Relaxed surfaces of BiKLi2 (Fm-3m)

Miller indices refer to the conventional cell with roughly a = 7.0 Å. A slab's termination, or an adsorbate's site, needn't be the most stable one. Unless it was free, the lattice is the bulk crystal's, which may come from another functional.

A (111) slab (8 Bi, 8 K and 16 Li atoms), relaxed in r2SCAN+rVV10 with the first 14 atoms held:
32
Lattice="4.9917 0 0 0 8.6458 0 0 0 31.8627" pbc="T T F"
Li 0 0 12.875
Li 2.496 4.323 12.875
Bi 0 2.882 13.894
Bi 2.496 7.205 13.894
Li 2.496 1.441 14.912
Li 0 5.764 14.912
K 0 0 15.931
K 2.496 4.323 15.931
Li 0 2.882 16.95
Li 2.496 7.205 16.95
Bi 2.496 1.441 17.969
Bi 0 5.764 17.969
Li 0 0 18.988
Li 2.496 4.323 18.988
K 0 2.774 6.589
Li 0 5.856 8.317
Li 2.496 1.405 8.539
Bi 2.496 4.294 8.871
Li 2.496 7.217 9.001
Bi 0 0.051 9.095
Li 0 2.912 9.795
K 0 5.863 11.479
K 2.496 1.343 11.58
K 0 2.98 20.283
K 2.496 7.106 20.384
Li 2.496 1.411 22.068
Bi 2.496 4.272 22.768
Li 0 5.751 22.862
Bi 0 0.029 22.992
Li 0 2.918 23.323
Li 2.496 7.113 23.546
K 2.496 1.549 25.274

A (110) slab (6 Bi, 6 K and 12 Li atoms), relaxed in r2SCAN+rVV10 with the first 8 atoms held:
24
Lattice="4.9917 0 0 0 7.0593 0 0 0 28.0392" pbc="T T F"
Bi 0 0 12.772
Li 2.496 1.765 12.772
K 0 3.53 12.772
Li 2.496 5.294 12.772
K 2.496 0 15.268
Li 0 1.765 15.268
Bi 2.496 3.53 15.268
Li 0 5.294 15.268
K 0 3.53 6.458
Bi 0 0 7.437
Li 2.496 1.416 7.695
Li 2.496 5.643 7.695
Li 0 1.997 9.614
Li 0 5.062 9.614
Bi 2.496 3.53 9.811
K 2.496 0 10.322
K 0 3.53 17.717
Bi 0 0 18.228
Li 2.496 1.533 18.425
Li 2.496 5.526 18.425
Li 0 2.114 20.344
Li 0 4.946 20.344
Bi 2.496 3.53 20.602
K 2.496 0 21.581

A (331) slab (14 Bi, 14 K and 28 Li atoms), relaxed in r2SCAN+rVV10 with the first 22 atoms held:
56
Lattice="9.9833 0 0 2.4958 10.8791 0 0 0 26.8966" pbc="T T F"
Li 2.496 9.734 11.424
Li 7.488 9.734 11.424
Bi 4.992 8.016 11.829
Bi 9.983 8.016 11.829
Li 2.496 6.298 12.234
Li 7.488 6.298 12.234
K 4.992 4.581 12.639
K 9.983 4.581 12.639
Li 2.496 2.863 13.043
Li 7.488 2.863 13.043
Bi 4.992 1.145 13.448
Bi 9.983 1.145 13.448
Li 4.992 10.307 13.853
Li 9.983 10.307 13.853
K 2.496 8.589 14.258
K 7.488 8.589 14.258
Li 4.992 6.871 14.663
Li 9.983 6.871 14.663
Bi 2.496 5.153 15.068
Bi 7.488 5.153 15.068
Li 4.992 3.436 15.473
Li 9.983 3.436 15.473
Li 7.512 0.309 7.32
Li 2.469 0.357 7.346
K 5.02 3.318 7.497
Bi 2.494 10.693 8.411
Bi 7.489 10.801 8.499
K 2.444 7.292 8.558
K 7.535 7.335 8.584
Li 9.987 2.791 9.066
Li 4.995 9.345 9.354
Li 9.977 9.385 9.389
Bi 2.535 4.183 10.027
Bi 7.452 4.203 10.027
Li 9.986 5.61 10.088
Li 4.99 5.691 10.101
Li 4.984 2.31 10.531
K 2.307 0.878 10.855
K 7.68 0.904 10.851
K 2.684 1.412 16.042
K 7.295 1.387 16.045
Li 2.504 10.859 16.365
Li 2.498 7.479 16.795
Li 7.484 7.559 16.809
Bi 4.952 8.986 16.87
Bi 10.019 8.966 16.87
Li 2.492 3.824 17.542
Li 7.494 3.784 17.508
Li 7.484 10.379 17.83
K 9.936 5.834 18.312
K 5.044 5.877 18.338
Bi 9.982 2.369 18.397
Bi 4.994 2.477 18.485
K 2.468 9.851 19.4
Li 2.522 1.934 19.551
Li 7.463 1.982 19.577

A (111) slab (12 Bi, 12 K and 24 Li atoms), relaxed in r2SCAN+rVV10 with the first 14 atoms held:
48
Lattice="4.9917 0 0 0 8.6458 0 0 0 40.0141" pbc="T T F"
Li 0 2.882 16.95
Li 2.496 7.205 16.95
Bi 2.496 1.441 17.969
Bi 0 5.764 17.969
Li 0 0 18.988
Li 2.496 4.323 18.988
K 0 2.882 20.007
K 2.496 7.205 20.007
Li 2.496 1.441 21.026
Li 0 5.764 21.026
Bi 0 0 22.045
Bi 2.496 4.323 22.045
Li 0 2.882 23.064
Li 2.496 7.205 23.064
K 0 2.735 5.121
Li 0 5.856 6.963
Li 2.496 1.443 7.235
Bi 2.496 4.319 7.419
Li 2.496 7.247 7.506
Bi 0 0.07 7.705
Li 0 2.947 8.245
K 0 5.936 10.262
K 2.496 1.282 10.4
Li 2.496 4.321 12.467
Li 0 0.006 12.557
Bi 0 2.884 13.043
Bi 2.496 7.208 13.124
Li 0 5.755 13.644
Li 2.496 1.455 13.702
K 2.496 4.332 15.623
K 0 8.637 15.646
K 2.496 1.449 24.368
K 0 5.755 24.392
Li 0 8.632 26.313
Li 2.496 4.332 26.37
Bi 0 2.879 26.891
Bi 2.496 7.203 26.971
Li 2.496 1.435 27.457
Li 0 5.766 27.547
K 0 0.159 29.614
K 2.496 4.15 29.752
Li 2.496 7.14 31.77
Bi 2.496 1.371 32.31
Li 0 2.84 32.508
Bi 0 5.768 32.596
Li 0 8.644 32.779
Li 2.496 4.231 33.051
K 2.496 7.352 34.893

A (110) slab (9 Bi, 9 K and 18 Li atoms), relaxed in r2SCAN+rVV10 with the first 12 atoms held:
36
Lattice="4.9917 0 0 0 7.0593 0 0 0 35.5267" pbc="T T F"
K 2.496 0 15.268
Li 0 1.765 15.268
Bi 2.496 3.53 15.268
Li 0 5.294 15.268
Bi 0 0 17.763
Li 2.496 1.765 17.763
K 0 3.53 17.763
Li 2.496 5.294 17.763
K 2.496 0 20.259
Li 0 1.765 20.259
Bi 2.496 3.53 20.259
Li 0 5.294 20.259
K 0 3.53 5.452
Bi 0 0 6.58
Li 2.496 1.373 6.984
Li 2.496 5.686 6.984
Li 0 2.06 8.534
Li 0 4.999 8.534
Bi 2.496 3.53 8.915
K 2.496 0 10.02
K 0 3.53 11.793
Bi 0 0 12.716
Li 2.496 1.637 12.984
Li 2.496 5.422 12.984
Li 2.496 1.637 22.543
Li 2.496 5.422 22.543
Bi 0 0 22.81
K 0 3.53 23.734
K 2.496 0 25.507
Bi 2.496 3.53 26.612
Li 0 2.06 26.992
Li 0 4.999 26.992
Li 2.496 1.373 28.543
Li 2.496 5.686 28.543
Bi 0 0 28.947
K 0 3.53 30.074

A (331) slab (22 Bi, 22 K and 44 Li atoms), relaxed in r2SCAN+rVV10 with the first 30 atoms held:
88
Lattice="9.9833 0 0 2.4958 10.8791 0 0 0 33.3746" pbc="T T F"
Li 4.992 10.307 13.853
Li 9.983 10.307 13.853
K 2.496 8.589 14.258
K 7.488 8.589 14.258
Li 4.992 6.871 14.663
Li 9.983 6.871 14.663
Bi 2.496 5.153 15.068
Bi 7.488 5.153 15.068
Li 4.992 3.436 15.473
Li 9.983 3.436 15.473
K 2.496 1.718 15.878
K 7.488 1.718 15.878
Li 0 0 16.282
Li 4.992 0 16.282
Bi 4.992 9.161 16.687
Bi 9.983 9.161 16.687
Li 2.496 7.444 17.092
Li 7.488 7.444 17.092
K 4.992 5.726 17.497
K 9.983 5.726 17.497
Li 2.496 4.008 17.902
Li 7.488 4.008 17.902
Bi 4.992 2.29 18.307
Bi 9.983 2.29 18.307
Li 2.496 0.573 18.712
Li 7.488 0.573 18.712
K 2.496 9.734 19.117
K 7.488 9.734 19.117
Li 4.992 8.016 19.521
Li 9.983 8.016 19.521
K 4.984 3.713 6.484
K 2.429 7.793 7.602
K 7.546 7.828 7.601
Li 7.542 1.631 7.749
Li 2.439 1.636 7.766
Bi 4.99 0.362 8.226
Bi 9.982 0.289 8.3
Li 9.981 3.175 8.557
Li 4.992 9.854 9.009
Li 9.979 9.886 9.033
Bi 2.534 4.534 9.133
Bi 7.444 4.551 9.109
Li 4.989 2.902 9.458
Li 4.988 6.007 9.527
Li 9.98 5.96 9.531
K 2.351 1.301 10.899
K 7.635 1.327 10.896
Li 7.481 6.877 11.032
Li 2.493 9.841 11.032
Li 2.498 6.834 11.065
Li 7.488 9.978 11.06
Bi 9.977 8.234 11.43
Bi 4.996 8.258 11.459
K 9.973 4.615 12.258
K 5.001 4.715 12.346
Bi 4.994 1.224 13.397
Li 2.516 2.872 13.443
Bi 9.982 1.189 13.499
Li 7.469 2.861 13.456
Li 5.01 4.582 19.919
Li 9.964 4.572 19.932
Bi 2.498 6.255 19.876
Bi 7.485 6.22 19.978
K 7.478 2.729 21.028
K 2.506 2.829 21.116
Bi 4.998 10.088 21.945
Bi 9.979 10.065 21.916
Li 4.998 0.566 22.343
Li 9.981 0.609 22.309
Li 7.487 8.345 22.314
Li 2.499 8.481 22.343
K 4.844 6.117 22.478
K 10.129 6.142 22.475
Li 7.491 1.436 23.848
Li 2.499 1.483 23.844
Li 7.491 4.542 23.916
Bi 9.945 2.91 24.241
Bi 5.035 2.893 24.266
Li 4.996 8.437 24.342
Li 9.983 8.469 24.365
Li 2.498 4.268 24.818
Bi 7.489 7.082 25.149
Bi 2.497 7.155 25.074
Li 4.937 5.813 25.625
Li 10.041 5.808 25.608
K 2.562 10.53 25.773
K 7.429 10.495 25.774
K 7.495 3.731 26.89

A (100) slab (8 Bi, 8 K and 16 Li atoms), relaxed in r2SCAN+rVV10:
32
Lattice="7.0593 0 0 0 7.0593 0 0 0 29.6786" pbc="T T F"
Li 1.765 1.765 8.089
Li 1.765 5.294 8.089
K 4.071 0 8.742
K 6.518 3.53 8.742
Bi 0.21 0 9.373
Bi 3.32 3.53 9.373
Li 1.765 1.765 11.057
Li 1.765 5.294 11.057
Li 5.294 1.765 11.241
Li 5.294 5.294 11.241
K 0.084 0 13.011
Bi 3.577 0 12.973
K 3.446 3.53 13.011
Bi 7.011 3.53 12.973
Li 5.294 1.765 14.767
Li 5.294 5.294 14.767
Li 1.765 1.765 14.912
Li 1.765 5.294 14.912
Bi 0.048 0 16.705
K 3.614 0 16.668
Bi 3.482 3.53 16.705
K 6.975 3.53 16.668
Li 1.765 1.765 18.438
Li 1.765 5.294 18.438
Li 5.294 1.765 18.622
Li 5.294 5.294 18.622
Bi 3.739 0 20.305
Bi 6.849 3.53 20.305
K 0.542 0 20.936
K 2.988 3.53 20.936
Li 5.294 1.765 21.59
Li 5.294 5.294 21.59

A (100) slab (12 Bi, 12 K and 24 Li atoms), relaxed in r2SCAN+rVV10 with the first 12 atoms held:
48
Lattice="7.0593 0 0 0 7.0593 0 0 0 36.7379" pbc="T T F"
Bi 0 0 16.604
K 3.53 0 16.604
K 0 3.53 16.604
Bi 3.53 3.53 16.604
Li 1.765 1.765 18.369
Li 5.294 1.765 18.369
Li 1.765 5.294 18.369
Li 5.294 5.294 18.369
K 0 0 20.134
Bi 3.53 0 20.134
Bi 0 3.53 20.134
K 3.53 3.53 20.134
Li 1.765 1.765 8.006
Li 1.765 5.294 8.006
K 4.076 0 8.632
K 6.513 3.53 8.632
Bi 0.207 0 9.287
Bi 3.322 3.53 9.287
Li 1.765 1.765 10.977
Li 1.765 5.294 10.977
Li 5.294 1.765 11.145
Li 5.294 5.294 11.145
K 0.059 0 12.92
Bi 3.568 0 12.89
K 3.471 3.53 12.92
Bi 7.021 3.53 12.89
Li 5.294 1.765 14.72
Li 5.294 5.294 14.72
Li 1.765 1.765 14.766
Li 1.765 5.294 14.766
Li 1.765 1.765 22.018
Li 5.294 1.765 21.972
Li 1.765 5.294 22.018
Li 5.294 5.294 21.972
Bi 0.038 0 23.848
K 3.588 0 23.818
Bi 3.492 3.53 23.848
K 7.001 3.53 23.818
Li 1.765 1.765 25.593
Li 1.765 5.294 25.593
Li 5.294 1.765 25.761
Li 5.294 5.294 25.761
Bi 3.737 0 27.451
Bi 6.852 3.53 27.451
K 0.546 0 28.106
K 2.984 3.53 28.106
Li 5.294 1.765 28.732
Li 5.294 5.294 28.732
